Relaxed surfaces of Bi6PbO12 (P-1)

Miller indices refer to the conventional cell with roughly a = 6.8 Å, b = 8.5 Å, c = 10.5 Å, alpha = 90.6°, beta = 91.6°, gamma = 103.8°. A slab's termination, or an adsorbate's site, needn't be the most stable one. Unless it was free, the lattice is the bulk crystal's, which may come from another functional.

A (-111) slab (36 Bi, 72 O and 6 Pb atoms), relaxed in r2SCAN:
114
Lattice="9.8665 0 0 3.2358 12.0239 0 0 0 29.5524" pbc="T T F"
Bi 8.505 10.051 7.546
Bi 2.005 4.133 7.71
O 10.636 10.019 8.047
O 9.213 3.938 8.074
O 6.21 10.011 8.125
O 4.044 4.243 8.201
Bi 8.712 5.983 8.25
Bi 5.467 11.944 8.395
O 8.186 11.884 8.448
O 6.621 5.572 8.629
O 11.256 5.91 8.624
Pb 5.373 7.915 8.704
Bi 8.621 2.097 8.913
O 8.301 8.409 8.858
O 1.688 2.582 9.057
O 3.514 11.369 9.056
O 6.536 2.515 9.418
O 3.122 8.347 9.564
Bi 5.4 4.296 9.743
Bi 11.831 10.118 9.69
O 10.832 11.921 10.271
O 2.758 0.398 10.408
Bi 5.494 0.516 10.408
O 8.932 6.26 10.353
Pb 2.09 6.67 10.508
O 4.244 5.987 10.591
O 6.336 8.104 10.783
O 10.595 8.474 10.796
O 9.165 2.668 10.85
Bi 8.458 8.337 10.947
O 4.283 2.97 10.977
Bi 2.188 2.466 11.102
O 1.363 4.847 11.4
O 6.498 4.828 11.525
O 8.246 10.321 11.473
O 2.788 10.264 11.677
Bi 9.05 4.658 11.955
Bi 5.456 10.757 12.145
Bi 5.509 6.653 12.305
Bi 8.72 0.81 12.385
O 6.55 0.998 12.76
O 2.676 7.036 12.774
O 7.995 7.348 12.814
O 1.292 0.555 12.987
Bi 5.683 2.903 13.4
Bi 2.455 9.073 13.398
O 4.543 9.123 13.395
O 8.844 2.676 13.566
O 10.272 8.758 13.689
Bi 2.448 5.046 13.95
Pb 9.033 10.891 13.886
O 3.752 2.187 14.042
O 6.524 11.202 14.041
O 4.732 5.217 14.149
O 10.076 5.617 14.081
O 11.819 11.17 14.056
Bi 9.019 7.28 14.717
Bi 2.315 0.9 14.835
O 6.601 2.963 15.403
O 1.257 2.563 15.471
O 7.581 5.993 15.511
O 2.75 9.034 15.496
O 8.046 9.001 15.511
Bi 8.886 3.134 15.603
Pb 5.537 9.312 15.667
O 4.298 11.446 15.863
O 2.49 5.504 15.986
Bi 5.651 5.277 16.153
O 10.026 11.081 16.157
Bi 12.115 11.131 16.154
O 10.042 7.625 16.566
O 3.339 0.832 16.739
O 8.658 1.144 16.778
O 4.784 7.182 16.792
Bi 5.824 1.527 17.247
Bi 2.614 7.37 17.167
Bi 9.113 9.446 17.407
Bi 2.284 3.522 17.597
O 11.782 9.94 17.876
O 4.835 3.352 18.027
O 6.324 9.883 18.08
O 9.971 3.333 18.152
Bi 9.146 5.714 18.451
O 7.05 5.21 18.576
Bi 6.111 11.867 18.605
O 2.169 5.512 18.702
O 4.998 0.076 18.77
O 3.974 11.729 18.757
Pb 9.243 1.51 19.045
O 7.089 2.193 18.961
Bi 5.839 7.664 19.145
O 8.576 7.782 19.144
O 2.402 1.92 19.199
O 3.737 8.283 19.281
Bi 5.933 3.884 19.81
Bi 2.738 10.086 19.862
O 11.448 11.857 19.988
O 4.797 5.665 20.135
O 9.646 5.598 20.496
O 11.055 8.835 20.497
Bi 2.713 6.083 20.639
O 6.268 11.794 20.695
Pb 5.961 0.265 20.848
O 9.945 2.27 20.929
O 4.713 2.608 20.923
O 6.383 8.32 21.105
Bi 9.102 8.259 21.158
Bi 2.622 2.197 21.303
O 7.29 3.937 21.351
O 8.359 10.193 21.428
O 2.12 4.241 21.479
O 3.933 10.185 21.505
Bi 9.328 4.047 21.842
Bi 6.065 10.152 22.007

A (120) slab (48 Bi, 96 O and 8 Pb atoms), relaxed in r2SCAN:
152
Lattice="10.6265 0 0 -0.3123 17.4554 0 0 0 27.2748" pbc="T T F"
O 0.588 16.479 7.548
O 3.909 0.008 7.626
O 8.124 5.79 7.768
O 3.236 14.443 7.823
O 5.638 7.762 7.921
O 9 8.724 7.852
O 6.088 12.034 8.163
O 6.367 15.008 8.192
O 5.024 4.598 8.342
Bi 0.122 0.892 8.407
Bi 8.559 15.094 8.533
Bi 8.285 11.293 8.649
O 9.378 13.154 8.571
Bi 2.339 16.244 8.631
Pb 5.57 17.42 8.6
O 2.54 5.183 8.659
Bi 7.599 7.514 8.742
Bi 4.944 13.604 8.717
Bi 3.368 3.131 8.791
Bi 4.804 9.841 8.839
Bi 7.184 4.202 8.9
Bi 0.3 4.93 8.934
Pb 4.243 6.426 8.99
Bi 1.349 12.817 8.989
O 1.045 2.973 9.079
Bi 0.18 8.654 9.175
O 3.463 12.197 9.308
O 3.336 8.295 9.417
O 10.253 10.654 9.519
O 5.218 1.947 9.627
O 8.941 17.338 9.575
O 1.753 0.428 9.685
O 6.864 9.314 9.682
O 9.187 3.983 9.831
O 1.323 14.813 9.843
O 6.63 6.079 10.001
O 4.143 16.141 10.002
O 9.283 7.552 10.265
O 8.279 14.855 10.635
O 5.413 13.673 10.742
O 7.857 11.674 10.778
O 0.766 5.437 10.949
O 3.57 3.419 11.022
O 4.707 10.2 10.964
O 1.299 12.345 11.038
O 3.815 6.294 11.16
O 7.048 3.379 11.318
O 0.813 9.105 11.325
O 6.396 0.164 11.427
Bi 5.432 2.066 11.65
Bi 8.47 17.147 11.666
Pb 3.748 12.252 11.834
O 9.777 1.642 11.918
Bi 6.679 9.982 11.936
Bi -0.167 10.935 11.907
Bi 7.256 13.479 11.883
Bi 1.421 1.275 11.997
Bi 9.184 3.714 11.99
Bi 3.149 8.309 12.018
Bi 2.46 4.947 12.132
Bi 0.789 14.709 12.147
Bi 4.531 16.192 12.106
O 0.088 16.72 12.123
O 3.855 0.681 12.204
Pb 6.043 5.766 12.436
Bi 9.944 7.387 12.387
O 2.919 14.883 12.43
O 8.913 9.245 12.821
O 6.183 11.965 12.845
O 6.22 15.078 12.873
O 1.29 3.535 13.027
O 8.347 6.054 13.087
O 2.005 6.721 13.126
O 5.121 7.915 13.056
O 8.807 13.496 13.235
O 4.089 4.616 13.583
O 5.762 2.296 13.692
O 0.732 10.871 14.04
O 7.846 0.191 14.148
O 1.504 0.858 14.188
O 8.561 3.377 14.248
O 4.418 16.452 14.219
O 3.319 9.29 14.402
O 3.356 12.402 14.429
O 0.626 15.122 14.453
Pb 3.808 1.146 14.839
O 6.62 9.484 14.845
Bi 10.222 16.98 14.887
Bi 7.391 1.965 15.142
O 5.996 6.231 15.071
Bi 8.75 9.659 15.128
O 9.451 7.648 15.152
Bi 5.008 8.175 15.169
Bi 0.668 3.198 15.285
Bi 8.431 5.637 15.278
Bi 2.86 14.386 15.339
Bi 6.39 16.059 15.257
O 0.074 5.27 15.357
Bi 2.283 10.888 15.392
Pb 5.791 12.116 15.44
Bi 9.707 13.432 15.368
Bi 4.42 4.847 15.624
Bi 1.069 7.221 15.609
O 3.456 6.748 15.848
O 8.726 15.262 15.95
O 2.804 3.534 15.957
O 6.036 0.618 16.115
O 8.24 12.023 16.237
O 9.086 1.475 16.326
O 6.281 3.493 16.252
O 4.832 14.168 16.311
O 4.126 10.694 16.532
O 1.682 12.693 16.497
O 1.26 9.512 16.64
O 0.256 16.816 17.01
O 3.221 0.833 17.273
O 5.396 8.227 17.273
O 0.664 2.93 17.444
O 8.216 9.554 17.432
O 4.634 4.966 17.648
O 8.099 6.484 17.59
O 2.675 15.053 17.593
O 0.598 7.029 17.7
O 9.912 13.713 17.756
O 6.203 16.072 17.858
O 6.076 12.17 17.967
Bi 9.36 15.714 18.099
O 8.806 3.939 18.195
Pb 5.609 0.486 18.284
Bi 9.551 1.982 18.34
Bi 8.191 11.55 18.286
Bi 2.667 2.71 18.375
Bi 4.735 14.526 18.436
Bi 6.484 3.781 18.484
Bi 1.94 16.854 18.533
O 7.311 1.729 18.616
Bi 7.2 8.124 18.644
Bi 4.595 10.763 18.558
Bi 1.254 13.075 18.626
Pb 3.97 6.948 18.674
Bi 0.98 9.274 18.742
O 0.161 11.214 18.704
O 4.827 2.314 18.933
Bi 9.729 6.02 18.868
O 3.172 9.359 19.083
O 3.451 12.334 19.112
O 0.539 15.643 19.422
O 3.901 16.606 19.353
O 1.727 1.122 19.507
O 6.303 9.924 19.452
O 5.943 6.904 19.648
O 8.951 7.889 19.727
